Relaxed structures from a DFT study of these cases:
- (cyclopentadienyl)tris(dimethylamido)hafnium adsorbed on a full inhibitor layer of butyltrihydroxysilane (bound by Si(nBu)(OH)3 + OH* → SiC4H11O3* + H2O; 4.2 per nm²) on amorphous HfO2 with 6.7 OH per nm²
- the reaction [C4H10O3Si]H* + HfCp(NMe2)3 → [C4H10O3Si]Hf(C5H5)(NMe2)2* + HNMe2 (HfCp(NMe2)3 = (cyclopentadienyl)tris(dimethylamido)hafnium) at a full inhibitor layer of butyltrihydroxysilane (bound by Si(nBu)(OH)3 + OH* → SiC4H11O3* + H2O; 4.2 per nm²) on amorphous HfO2 with 6.7 OH per nm²
- the reaction O-H* + HfCp(NMe2)3 → O-Hf(C5H5)(NMe2)2* + HNMe2 (HfCp(NMe2)3 = (cyclopentadienyl)tris(dimethylamido)hafnium) at a full inhibitor layer of butyltrihydroxysilane (bound by Si(nBu)(OH)3 + OH* → SiC4H11O3* + H2O; 4.2 per nm²) on amorphous HfO2 with 6.7 OH per nm²
- (cyclopentadienyl)tris(dimethylamido)hafnium adsorbed on a full inhibitor layer of butyltrihydroxysilane (bound by Si(nBu)(OH)3 + OH* → SiC4H11O3* + H2O; 4.2 per nm²), less one molecule per cell, on amorphous HfO2 with 6.7 OH per nm²
- the reaction [C4H10O3Si]H* + HfCp(NMe2)3 → [C4H10O3Si]Hf(C5H5)(NMe2)2* + HNMe2 (HfCp(NMe2)3 = (cyclopentadienyl)tris(dimethylamido)hafnium) at a full inhibitor layer of butyltrihydroxysilane (bound by Si(nBu)(OH)3 + OH* → SiC4H11O3* + H2O; 4.2 per nm²), less one molecule per cell, on amorphous HfO2 with 6.7 OH per nm²
- the reaction O-H* + HfCp(NMe2)3 → O-Hf(C5H5)(NMe2)2* + HNMe2 (HfCp(NMe2)3 = (cyclopentadienyl)tris(dimethylamido)hafnium) at a full inhibitor layer of butyltrihydroxysilane (bound by Si(nBu)(OH)3 + OH* → SiC4H11O3* + H2O; 4.2 per nm²), less one molecule per cell, on amorphous HfO2 with 6.7 OH per nm²

They can include metastable forms and reference structures, such as a clean host or a free molecule. Learned potentials proposed many of the starting structures, and made any amorphous part.

A slab (C20H64Hf28O73Si5), relaxed in r2SCAN+rVV10 with the first 49 atoms held:
190
Lattice="11.0452 0 0 -0.3012 10.8186 0 0 0 32.5" pbc="T T F"
H 3.936 6.808 6
O 4.147 7.473 6.655
H 0.503 1.544 7.021
H 2.618 3.776 7.005
O 1.034 0.885 7.479
O 1.971 3.436 7.627
H 6.892 8.544 7.691
O 1.544 9.102 7.869
O 9.528 8.735 8.066
Hf 3.057 7.979 8.209
H 4.377 10.627 8.22
O 2.018 6.307 8.3
O 4.565 9.685 8.312
O 6.901 8.257 8.61
Hf -0.088 9.996 8.559
O 10.165 4.413 8.75
Hf 2.333 1.742 8.914
O 4.261 1.958 8.916
Hf 1.026 4.792 8.981
H 6.879 6.044 8.958
O 9.872 0.572 9.287
O 6.962 5.309 9.578
O 7.571 2.533 9.751
Hf 8.725 8.243 9.782
O 1.72 0.124 9.932
Hf 5.617 9.168 10.042
O 1.548 3.061 10.13
Hf 8.717 4.309 10.109
O 3.958 7.954 10.117
Hf 5.618 2.347 10.356
O 9.403 6.454 10.389
O 10.53 9.066 10.431
O 5.564 0.263 10.567
Hf 8.797 1.012 10.78
O 7.66 9.826 10.836
O 0.983 5.385 10.872
O 5.046 4.194 10.951
O 6.887 7.56 10.973
O 9.74 2.813 11.216
Hf 6.206 5.764 11.69
O 1.466 8.172 11.661
Hf 0.733 10.249 11.7
Hf -0.152 6.857 11.828
Hf 0.517 3.438 11.92
O 7.726 4.499 11.956
O 4.279 2.079 12.061
O 6.846 1.814 12.203
Hf 3.387 7.977 12.179
O 5.192 9.052 12.168
O 10.04 0.155 12.217
O 1.049 1.486 12.344
O 4.169 6.142 12.369
O 2.88 10.219 12.517
O 10.254 5.043 12.574
Hf 5.219 0.322 12.669
O 9.357 8.097 12.731
Hf 4.005 3.952 12.777
Hf 7.333 8.743 12.772
O 2.032 4.127 13.165
O 6.721 6.914 13.462
Hf 7.442 3.154 13.598
O 5.774 4.333 13.602
O 6.675 10.491 13.62
O 0.501 9.839 13.756
O 0.352 6.869 13.898
Hf 10.8 1.053 13.953
O 8.862 1.724 14.129
O -0.062 3.144 14.127
O 2.873 8.151 14.235
O 3.806 2.895 14.607
Hf 10.2 5.127 14.552
Hf 2.364 10.266 14.587
O 4.475 0.319 14.658
Hf 10.044 8.543 14.666
O 8.24 4.639 14.862
O 7.934 8.751 14.853
O 1.635 1.234 15.005
Hf 1.832 3.328 15.103
H 5.561 5.049 15.066
O 6.609 1.947 15.238
Hf 8.031 0.263 15.306
O 9.679 10.485 15.28
O 3.148 5.196 15.373
Hf 7.386 6.671 15.359
Hf 1.896 6.782 15.358
O 9.385 6.765 15.498
O 0.716 5.049 15.814
O 5.721 5.532 15.931
Hf 4.789 1.911 15.997
O 0.456 8.135 16.182
H 8.434 4.114 16.588
H 0.96 8.87 16.601
O 2.303 9.795 16.566
O 2.916 3.181 16.94
O 8.859 1.401 16.963
O 0.146 2.841 16.974
H 0.291 3.811 17.034
O 6.697 10.171 17.048
O 2.974 6.939 17.135
O 6.987 7.527 17.111
Hf 4.081 5.063 17.17
O 4.309 0.699 17.509
O 5.361 3.363 17.545
O 8.885 4.029 17.453
H 3.227 7.75 17.605
H 6.692 0.083 17.674
Si 9.682 2.585 17.655
H 2.579 2.894 17.797
Si 2.871 10.469 17.924
H 7.681 1.519 17.974
H 9.626 8.64 17.974
Si 7.186 8.842 17.992
H 0.977 0.574 18.25
O 6.855 1.431 18.538
C 8.892 9.035 18.687
O 4.981 6.322 18.826
O 3.617 9.237 18.763
H 9.111 10.102 18.802
Si 6.031 2.799 18.948
H 7.657 4.298 18.886
H 5.556 7.113 18.883
C 1.794 0.365 18.95
O 3.189 4.731 19.043
H 5.232 9.125 19.105
H 9.394 6.345 19.226
O 6.15 8.803 19.26
H 2.097 1.335 19.362
H 3.15 8.699 19.432
C 9.933 2.366 19.478
O 7.007 3.97 19.532
H 0.875 3.231 19.579
H 7.721 6.631 19.639
H 1.905 6.926 19.576
H 10.255 1.335 19.656
H 0.918 9.248 19.768
H 10.64 4.366 19.929
H 8.97 2.472 19.988
Si 3.804 5.895 19.959
C 8.746 6.812 19.98
C 9.027 8.309 20.038
H 4.463 1.336 20.078
C -0.09 3.327 20.09
O 2.666 7.105 20.142
C 1.005 10.292 20.101
C 4.959 2.269 20.363
H 10.036 8.456 20.436
H -0.012 10.578 20.392
H 4.165 2.99 20.574
H 8.344 8.768 20.762
H 2.919 10.093 21.091
H 8.658 5.09 21.302
C 8.935 6.145 21.335
C 1.887 10.363 21.341
H 6.607 1.302 21.385
H 5.436 4.992 21.508
H 5.832 7.457 21.468
C 5.819 2.03 21.615
C 0.122 3.096 21.581
H 2.208 3.64 21.636
C 4.591 5.68 21.608
H 2.232 0.588 21.673
H 0.315 2.03 21.749
H 9.973 6.219 21.674
H 6.339 2.955 21.889
H 1.12 4.986 21.967
H 10.241 3.325 22.119
C 1.277 3.917 22.136
H 8.311 6.631 22.09
C 5.083 7.035 22.149
H 4.254 7.753 22.17
H 1.38 8.426 22.168
H 3.882 5.231 22.312
C 1.384 9.476 22.471
H 4.57 0.566 22.575
C 5.023 1.533 22.817
H 0.365 9.748 22.757
H 4.19 2.222 23.007
H 1.411 3.764 23.209
H 6.97 8.672 23.362
H 2.014 9.566 23.358
H 6.493 6.204 23.54
C 5.682 6.939 23.546
H 6.714 0.714 23.897
C 6.198 8.286 24.034
C 5.883 1.403 24.067
H 5.392 9.024 24.061
H 4.924 6.554 24.237
H 6.309 2.369 24.35
H 5.309 1.028 24.917
H 6.626 8.222 25.035

A slab (C20H64Hf28O73Si5), relaxed in r2SCAN+rVV10 with the first 49 atoms held:
190
Lattice="11.0452 0 0 -0.3012 10.8186 0 0 0 32.5" pbc="T T F"
H 3.936 6.808 6
O 4.147 7.473 6.655
H 0.503 1.544 7.021
H 2.618 3.776 7.005
O 1.034 0.885 7.479
O 1.971 3.436 7.627
H 6.892 8.544 7.691
O 1.544 9.102 7.869
O 9.528 8.735 8.066
Hf 3.057 7.979 8.209
H 4.377 10.627 8.22
O 2.018 6.307 8.3
O 4.565 9.685 8.312
O 6.901 8.257 8.61
Hf -0.088 9.996 8.559
O 10.165 4.413 8.75
Hf 2.333 1.742 8.914
O 4.261 1.958 8.916
Hf 1.026 4.792 8.981
H 6.879 6.044 8.958
O 9.872 0.572 9.287
O 6.962 5.309 9.578
O 7.571 2.533 9.751
Hf 8.725 8.243 9.782
O 1.72 0.124 9.932
Hf 5.617 9.168 10.042
O 1.548 3.061 10.13
Hf 8.717 4.309 10.109
O 3.958 7.954 10.117
Hf 5.618 2.347 10.356
O 9.403 6.454 10.389
O 10.53 9.066 10.431
O 5.564 0.263 10.567
Hf 8.797 1.012 10.78
O 7.66 9.826 10.836
O 0.983 5.385 10.872
O 5.046 4.194 10.951
O 6.887 7.56 10.973
O 9.74 2.813 11.216
Hf 6.206 5.764 11.69
O 1.466 8.172 11.661
Hf 0.733 10.249 11.7
Hf -0.152 6.857 11.828
Hf 0.517 3.438 11.92
O 7.726 4.499 11.956
O 4.279 2.079 12.061
O 6.846 1.814 12.203
Hf 3.387 7.977 12.179
O 5.192 9.052 12.168
O 10.041 0.153 12.216
O 1.055 1.484 12.341
O 4.169 6.142 12.367
O 2.884 10.219 12.519
O 10.265 5.045 12.596
Hf 5.219 0.323 12.668
O 9.359 8.102 12.73
Hf 4.002 3.95 12.782
Hf 7.337 8.746 12.764
O 2.033 4.124 13.167
O 6.722 6.923 13.459
Hf 7.438 3.159 13.594
O 5.772 4.338 13.602
O 6.68 10.494 13.607
O 0.507 9.838 13.752
Hf 10.806 1.058 13.937
O 0.349 6.88 13.904
O 8.868 1.731 14.123
O -0.055 3.14 14.128
O 2.878 8.145 14.234
O 3.807 2.891 14.616
Hf 10.204 5.124 14.585
Hf 2.379 10.246 14.585
O 4.486 0.307 14.665
Hf 10.055 8.549 14.661
O 8.215 4.666 14.833
O 7.945 8.77 14.848
O 1.652 1.208 15.013
H 5.577 5.066 15.049
Hf 1.83 3.364 15.127
O 6.611 1.942 15.229
Hf 8.035 0.263 15.286
O 9.698 10.5 15.288
O 3.174 5.2 15.355
Hf 7.393 6.688 15.351
Hf 1.895 6.77 15.356
O 9.39 6.778 15.508
O 0.749 5.045 15.789
O 5.73 5.558 15.913
Hf 4.791 1.904 15.997
O 0.476 8.149 16.178
H 8.623 4.056 16.417
H 0.642 1.522 16.643
H 0.989 8.872 16.604
O 2.334 9.797 16.577
O 0.308 2.422 16.803
O 2.953 3.194 16.949
O 8.853 1.406 16.954
O 6.698 10.194 17.03
O 9.285 4.034 17.145
O 2.976 6.929 17.138
O 6.992 7.55 17.109
Hf 4.108 5.073 17.15
O 4.305 0.722 17.544
Si 9.844 2.528 17.525
O 5.411 3.384 17.506
H 3.25 7.746 17.586
H 6.715 0.113 17.659
H 2.622 2.958 17.823
H 7.75 1.52 17.941
H 9.663 8.69 17.852
Si 2.909 10.444 17.945
Si 7.223 8.876 17.968
H 0.904 0.205 18.375
O 6.91 1.454 18.508
C 8.955 9.075 18.596
H 7.821 4.364 18.692
H 9.172 10.142 18.714
O 5.04 6.335 18.784
H 5.64 7.103 18.81
O 3.688 9.215 18.753
Si 6.151 2.861 18.884
C 1.801 0.252 19.004
O 3.272 4.738 19.055
H 9.453 6.371 19.093
H 5.309 9.145 19.127
H 1.951 1.313 19.237
O 6.239 8.858 19.274
C 10.08 2.414 19.358
H 1.026 3.287 19.442
O 7.205 4.024 19.355
H 3.232 8.669 19.425
H 10.378 1.383 19.589
H 7.805 6.681 19.589
H 1.983 6.917 19.578
H 9.112 2.556 19.848
H 10.79 4.416 19.78
Si 3.893 5.913 19.948
C 8.848 6.843 19.879
C 9.154 8.336 19.931
C 0.061 3.38 19.953
H 4.61 1.498 20.13
O 2.741 7.108 20.146
H 1.172 9.235 20.121
H 10.186 8.466 20.272
C 1.222 10.315 20.309
C 5.147 2.42 20.376
H 4.386 3.162 20.618
H 8.519 8.799 20.694
H 0.227 10.585 20.684
H 3.244 10.314 21.063
H 8.8 5.114 21.191
C 9.09 6.166 21.221
H 6.829 1.429 21.316
C 0.269 3.154 21.447
H 5.914 7.549 21.381
C 2.239 10.58 21.41
H 2.356 3.689 21.531
H 5.581 5.077 21.486
H 10.142 6.225 21.514
H 2.572 0.838 21.612
H 0.461 2.088 21.618
C 6.071 2.177 21.579
C 4.722 5.747 21.586
H 6.625 3.094 21.809
H 1.27 5.042 21.841
H 10.383 3.382 21.977
C 1.418 3.972 22.015
H 8.505 6.655 22.005
C 5.193 7.122 22.088
H 4.348 7.82 22.116
H 4.039 5.294 22.313
H 1.901 8.74 22.5
H 4.854 0.753 22.632
C 1.919 9.817 22.687
C 5.336 1.715 22.833
H 4.528 2.422 23.058
H 1.534 3.821 23.09
H 0.939 10.103 23.078
H 7.075 8.828 23.205
H 6.657 6.355 23.462
C 5.83 7.074 23.471
H 2.658 10.01 23.467
H 7.071 0.88 23.828
C 6.332 8.443 23.909
H 5.512 9.166 23.945
C 6.263 1.586 24.034
H 5.1 6.692 24.192
H 6.721 2.548 24.278
H 5.733 1.235 24.92
H 6.792 8.412 24.898

A slab (C20H64Hf28O73Si5), relaxed in r2SCAN+rVV10 with the first 49 atoms held:
190
Lattice="11.0452 0 0 -0.3012 10.8186 0 0 0 32.5" pbc="T T F"
H 3.936 6.808 6
O 4.147 7.473 6.655
H 0.503 1.544 7.021
H 2.618 3.776 7.005
O 1.034 0.885 7.479
O 1.971 3.436 7.627
H 6.892 8.544 7.691
O 1.544 9.102 7.869
O 9.528 8.735 8.066
Hf 3.057 7.979 8.209
H 4.377 10.627 8.22
O 2.018 6.307 8.3
O 4.565 9.685 8.312
O 6.901 8.257 8.61
Hf -0.088 9.996 8.559
O 10.165 4.413 8.75
Hf 2.333 1.742 8.914
O 4.261 1.958 8.916
Hf 1.026 4.792 8.981
H 6.879 6.044 8.958
O 9.872 0.572 9.287
O 6.962 5.309 9.578
O 7.571 2.533 9.751
Hf 8.725 8.243 9.782
O 1.72 0.124 9.932
Hf 5.617 9.168 10.042
O 1.548 3.061 10.13
Hf 8.717 4.309 10.109
O 3.958 7.954 10.117
Hf 5.618 2.347 10.356
O 9.403 6.454 10.389
O 10.53 9.066 10.431
O 5.564 0.263 10.567
Hf 8.797 1.012 10.78
O 7.66 9.826 10.836
O 0.983 5.385 10.872
O 5.046 4.194 10.951
O 6.887 7.56 10.973
O 9.74 2.813 11.216
Hf 6.206 5.764 11.69
O 1.466 8.172 11.661
Hf 0.733 10.249 11.7
Hf -0.152 6.857 11.828
Hf 0.517 3.438 11.92
O 7.726 4.499 11.956
O 4.279 2.079 12.061
O 6.846 1.814 12.203
Hf 3.387 7.977 12.179
O 5.192 9.052 12.168
O 10.052 0.156 12.205
O 1.062 1.49 12.352
O 4.173 6.141 12.365
O 2.889 10.224 12.512
O 10.263 5.041 12.591
Hf 5.221 0.325 12.665
O 9.354 8.103 12.722
Hf 4.002 3.95 12.792
Hf 7.332 8.73 12.761
O 2.031 4.114 13.172
O 6.739 6.904 13.471
Hf 7.437 3.165 13.593
O 5.769 4.334 13.611
O 6.689 10.486 13.588
O 0.51 9.847 13.745
Hf 10.809 1.066 13.936
O 0.348 6.882 13.894
O 8.868 1.734 14.091
O -0.057 3.146 14.158
O 2.882 8.149 14.217
Hf 10.208 5.134 14.578
Hf 10.056 8.55 14.648
Hf 2.381 10.258 14.573
O 4.494 0.311 14.664
O 3.8 2.891 14.651
O 8.216 4.675 14.854
O 7.93 8.749 14.859
O 1.635 1.212 15.048
H 5.55 5.132 15.073
O 6.611 1.932 15.216
Hf 1.826 3.385 15.156
Hf 8.031 0.259 15.254
O 3.173 5.211 15.341
O 9.686 10.493 15.256
Hf 7.405 6.703 15.377
Hf 1.909 6.781 15.355
O 9.401 6.784 15.514
O 0.741 5.069 15.789
O 5.713 5.621 15.931
Hf 4.795 1.902 16.008
O 0.482 8.191 16.127
H 8.651 4.074 16.416
O 2.395 9.738 16.529
H 1.011 8.9 16.559
H 0.64 1.547 16.674
O 8.882 1.417 16.89
O 0.32 2.441 16.898
O 2.869 3.303 17.019
O 6.722 10.147 16.976
O 2.961 6.928 17.147
O 9.265 4.036 17.188
Hf 4.083 5.098 17.187
O 7.108 7.532 17.242
O 5.359 3.4 17.492
H 6.716 0.083 17.58
O 4.151 0.8 17.564
Si 9.829 2.528 17.554
H 3.216 7.737 17.618
H 7.732 1.53 17.725
H 9.799 9.046 17.788
H 2.528 2.97 17.857
Si 2.919 10.366 17.925
Si 7.333 8.937 18.012
H 0.004 7.289 18.086
O 6.855 1.455 18.253
H 6.061 6.844 18.255
H 0.992 0.403 18.532
H 7.883 4.286 18.567
O 5.274 6.324 18.574
C 9.064 9.299 18.558
O 3.855 9.207 18.656
H 9.12 10.386 18.682
Si 6.174 2.837 18.806
H 0.095 5.74 18.881
H 0.986 9.583 19.025
C 1.437 10.585 19.02
C -0.048 6.805 19.059
O 7.254 3.982 19.241
O 3.466 4.895 19.186
H 8.85 6.635 19.183
H 5.462 9.173 19.156
O 6.416 9.043 19.349
C 9.88 2.334 19.4
H 3.517 8.643 19.387
H 10.539 1.49 19.639
H 8.882 1.996 19.696
C 9.67 7.102 19.744
H 0.793 7.153 19.666
H 2.971 2.054 19.857
Si 4.389 5.962 19.947
C 9.404 8.6 19.888
H 0.225 3.887 20.032
H 9.598 4.387 20.007
H 4.829 1.338 20.096
H 1.269 2.242 20.141
C 10.252 3.549 20.254
H 10.292 9.07 20.328
C 5.391 2.235 20.372
O 3.508 7.305 20.415
C 1.966 0.249 20.454
C 2.162 1.755 20.527
H 8.586 8.771 20.595
H 9.658 6.642 20.737
H 7.218 1.174 20.822
H 4.693 2.926 20.839
H 2.537 10.563 20.894
H 7.092 6.804 21.031
H 0.811 10.791 21.087
H 5.976 4.607 21.206
C 6.505 1.821 21.346
H 3.67 7.581 21.321
C 5.409 5.512 21.422
H 7.069 2.705 21.661
C 10.13 3.256 21.747
C 2.448 2.25 21.935
H 2.606 3.331 21.949
C 6.402 6.599 21.857
H 10.666 2.33 21.977
H 9.079 3.055 21.976
H 5.897 7.552 22.06
H 4.73 5.263 22.249
H 5.385 0.236 22.266
H 3.341 1.774 22.34
H 0.65 4.598 22.419
H 10.086 5.311 22.435
C 6.019 1.074 22.582
H 1.62 2.024 22.61
C 10.642 4.391 22.623
H 8.853 7.553 22.764
H 7.503 10.693 22.832
H 7.751 5.262 22.85
C 7.202 6.182 23.087
H 5.388 1.733 23.188
C 7.179 0.553 23.42
C 8.165 7.261 23.561
H 10.544 4.156 23.685
H 7.815 1.374 23.761
H 6.509 5.921 23.895
H 7.624 8.159 23.871
H 6.832 0.012 24.303
H 8.763 6.919 24.408

A slab (C31H87Hf29N3O73Si5), relaxed in r2SCAN+rVV10 with the first 49 atoms held:
228
Lattice="11.0452 0 0 -0.3012 10.8186 0 0 0 37.5" pbc="T T F"
H 3.936 6.808 6
O 4.147 7.473 6.655
H 0.503 1.544 7.021
H 2.618 3.776 7.005
O 1.034 0.885 7.479
O 1.971 3.436 7.627
H 6.892 8.544 7.691
O 1.544 9.102 7.87
O 9.528 8.735 8.066
Hf 3.057 7.979 8.209
H 4.377 10.627 8.22
O 2.018 6.307 8.3
O 4.565 9.685 8.312
O 6.901 8.257 8.61
Hf -0.088 9.996 8.559
O 10.165 4.413 8.75
Hf 2.333 1.742 8.914
O 4.261 1.958 8.916
Hf 1.026 4.792 8.981
H 6.879 6.044 8.958
O 9.872 0.572 9.287
O 6.962 5.309 9.578
O 7.571 2.533 9.751
Hf 8.725 8.243 9.782
O 1.72 0.124 9.932
Hf 5.617 9.168 10.042
O 1.548 3.061 10.13
Hf 8.717 4.309 10.109
O 3.958 7.954 10.117
Hf 5.618 2.347 10.356
O 9.403 6.454 10.39
O 10.53 9.066 10.431
O 5.564 0.263 10.567
Hf 8.797 1.012 10.78
O 7.66 9.826 10.836
O 0.983 5.385 10.872
O 5.046 4.194 10.951
O 6.887 7.56 10.973
O 9.74 2.813 11.216
Hf 6.206 5.764 11.69
O 1.466 8.172 11.661
Hf 0.733 10.249 11.7
Hf -0.152 6.857 11.828
Hf 0.517 3.438 11.92
O 7.726 4.499 11.956
O 4.279 2.079 12.061
O 6.846 1.814 12.203
Hf 3.387 7.977 12.179
O 5.192 9.052 12.168
O 10.048 0.161 12.21
O 1.064 1.489 12.36
O 4.178 6.139 12.364
O 2.886 10.217 12.498
O 10.264 5.042 12.584
Hf 5.22 0.324 12.66
O 9.351 8.104 12.721
Hf 4 3.951 12.789
Hf 7.333 8.736 12.759
O 2.03 4.12 13.171
O 6.733 6.906 13.467
Hf 7.434 3.161 13.599
O 5.769 4.332 13.61
O 6.689 10.492 13.583
O 0.503 9.848 13.752
Hf 10.806 1.069 13.942
O 0.347 6.892 13.905
O 8.864 1.737 14.111
O -0.057 3.152 14.158
O 2.868 8.139 14.21
O 4.486 0.322 14.642
Hf 10.213 5.143 14.567
Hf 2.375 10.267 14.564
O 3.791 2.903 14.652
Hf 10.049 8.55 14.653
O 8.227 4.656 14.869
O 7.923 8.754 14.858
O 1.622 1.223 15.072
H 5.55 5.085 15.069
O 6.599 1.931 15.229
Hf 1.823 3.406 15.154
Hf 8.019 0.258 15.258
O 9.68 10.497 15.262
O 3.154 5.224 15.364
Hf 7.383 6.688 15.358
Hf 1.912 6.813 15.408
O 9.373 6.778 15.487
O 0.727 5.082 15.802
O 5.715 5.569 15.931
Hf 4.773 1.888 16.009
O 0.415 8.159 16.197
H 8.65 4.069 16.445
O 2.398 9.67 16.468
H 0.609 1.578 16.649
H 0.956 8.884 16.58
O 8.843 1.379 16.932
O 0.268 2.453 16.919
O 6.625 10.17 16.942
O 2.867 3.29 17.024
Hf 4.086 5.086 17.205
O 2.983 6.915 17.197
O 7.045 7.557 17.194
O 9.204 4.003 17.261
O 4.175 0.719 17.524
O 5.358 3.346 17.525
H 6.592 0.079 17.553
Si 9.786 2.496 17.593
H 9.871 7.087 17.701
H 3.219 7.718 17.727
H 9.574 9.494 17.693
H 7.712 1.45 17.823
H 2.523 2.925 17.847
Si 2.951 10.256 17.887
Si 7.196 8.957 17.993
H 6.094 6.82 18.124
H 1.006 0.415 18.17
O 6.865 1.402 18.398
H 7.918 4.234 18.545
O 5.368 6.244 18.517
C 8.918 9.325 18.554
H 0.188 5.309 18.656
O 3.724 9.086 18.673
Si 6.192 2.826 18.836
C 9.796 6.923 18.775
C 1.373 10.656 18.816
H 8.935 6.261 18.916
H 0.885 9.676 18.904
H 5.239 9.091 19.042
H 0.897 6.861 19.078
H 8.858 10.29 19.071
O 7.285 3.974 19.238
O 3.538 4.901 19.246
C 0.02 6.223 19.23
O 6.221 9.029 19.282
C 9.825 2.164 19.434
H 10.512 1.317 19.537
H 3.084 2.05 19.531
H 1.403 2.527 19.548
C 9.551 8.267 19.471
H 8.839 1.733 19.639
H 3.62 8.089 19.714
H 10.509 8.657 19.83
Si 4.494 6.01 19.921
C 2.16 1.968 20.105
C 1.747 0.507 20.181
H 4.843 1.444 20.287
H -0.023 5.959 20.289
H 7.299 6.407 20.307
C 5.373 2.387 20.445
H 0.049 3.65 20.415
O 3.743 7.359 20.435
H 8.937 8.136 20.371
C 10.112 3.188 20.535
H 9.387 4.003 20.471
H 0.78 0.434 20.692
H 4.628 3.128 20.718
H 2.151 10.802 20.828
H 1.672 8.576 20.914
H 3.721 9.799 20.916
C 6.894 6.461 21.319
H 7.204 2.969 21.449
H 2.531 3.662 21.407
H 5.911 4.575 21.359
C 5.61 5.616 21.362
H 5.373 10.172 21.353
H 6.92 1.253 21.451
C 2.353 2.586 21.481
H 6.685 7.522 21.486
C 6.415 2.22 21.565
C 1.226 8.27 21.847
C 4.371 10.01 21.757
H 10.68 1.656 21.934
C 10.031 2.538 21.92
H 1.709 6.111 21.863
H 3.212 2.141 21.987
H 8.123 4.89 22.025
H 8.924 6.446 22.049
H 4.456 8.042 22.016
H 9.022 2.152 22.077
H 1.482 2.415 22.109
H 4.341 0.082 22.283
H 5.05 5.78 22.295
C 7.973 5.946 22.267
C 1.234 6.949 22.352
H 0.311 10.14 22.643
N 4.383 8.844 22.669
C 0.501 9.082 22.753
H 0.362 3.885 22.927
C 5.858 2.349 22.982
H 6.466 9.103 22.964
H 5.366 3.324 23.078
C 10.408 3.466 23.07
H 9.721 4.307 23.141
H 5.073 1.607 23.154
H 2.619 0.306 23.594
C 0.537 6.949 23.581
C 5.563 8.926 23.554
H 2.478 5.059 23.818
C 7.662 6.082 23.752
C 0.087 8.271 23.834
Hf 2.567 8.35 23.932
H 7.44 1.245 23.977
H 10.398 2.941 24.031
H 7.687 2.988 23.955
H 6.676 5.672 23.991
C 6.928 2.208 24.056
H 7.684 7.128 24.067
H 5.679 7.997 24.105
H 0.371 6.095 24.221
H 5.431 9.755 24.252
H 8.392 5.547 24.366
H 4.055 4.77 24.554
C 2.625 0.35 24.69
C 3.089 5.276 24.691
H 10.57 8.599 24.696
N 3.285 6.704 24.861
H 1.65 0.755 25
H 3.399 1.078 24.97
H 6.505 2.283 25.062
N 2.583 9.864 25.281
H 2.608 4.83 25.574
H 5.161 6.454 25.811
C 4.194 6.948 25.976
H 4.388 8.016 26.11
C 2.508 9.921 26.723
H 3.78 6.561 26.917
H 1.54 10.322 27.054
H 3.289 10.575 27.138
H 2.628 8.931 27.162
